Relaxed crystal structures

Er3Co4Ga4 (I-43m), relaxed in r2SCAN:
{"group": "I-43m", "cell": {"a": 7.221}, "sites": [["Er", "6b", 0, 0.5, 0.5], ["Co", "8c", 0.1206, 0.1206, 0.1206], ["Ga", "8c", 0.3021, 0.3021, 0.3021]]}

Mn2CoGa2 (I4/mmm), relaxed in r2SCAN:
{"group": "I4/mmm", "cell": {"a": 2.928, "c": 15.48}, "sites": [["Co", "2a", 0, 0, 0], ["Ga", "4e", 0, 0, 0.412], ["Mn", "4e", 0, 0, 0.1947]]}

BaMnCoGa2P (P4/nmm), relaxed in r2SCAN:
{"group": "P4/nmm", "origin": 2, "cell": {"a": 4.04, "c": 14.915}, "sites": [["Mn", "2a", 0.75, 0.25, 0], ["P", "2c", 0.25, 0.25, 0.0928], ["Ba", "2c", 0.25, 0.25, 0.7878], ["Ga", "4f", 0.75, 0.25, 0.4001], ["Co", "2c", 0.25, 0.25, 0.5019]]}

KMnCoGa2P (P4/nmm), relaxed in r2SCAN:
{"group": "P4/nmm", "origin": 2, "cell": {"a": 4.062, "c": 14.994}, "sites": [["Mn", "2a", 0.75, 0.25, 0], ["P", "2c", 0.25, 0.25, 0.0819], ["K", "2c", 0.25, 0.25, 0.7945], ["Ga", "4f", 0.75, 0.25, 0.4056], ["Co", "2c", 0.25, 0.25, 0.5044]]}
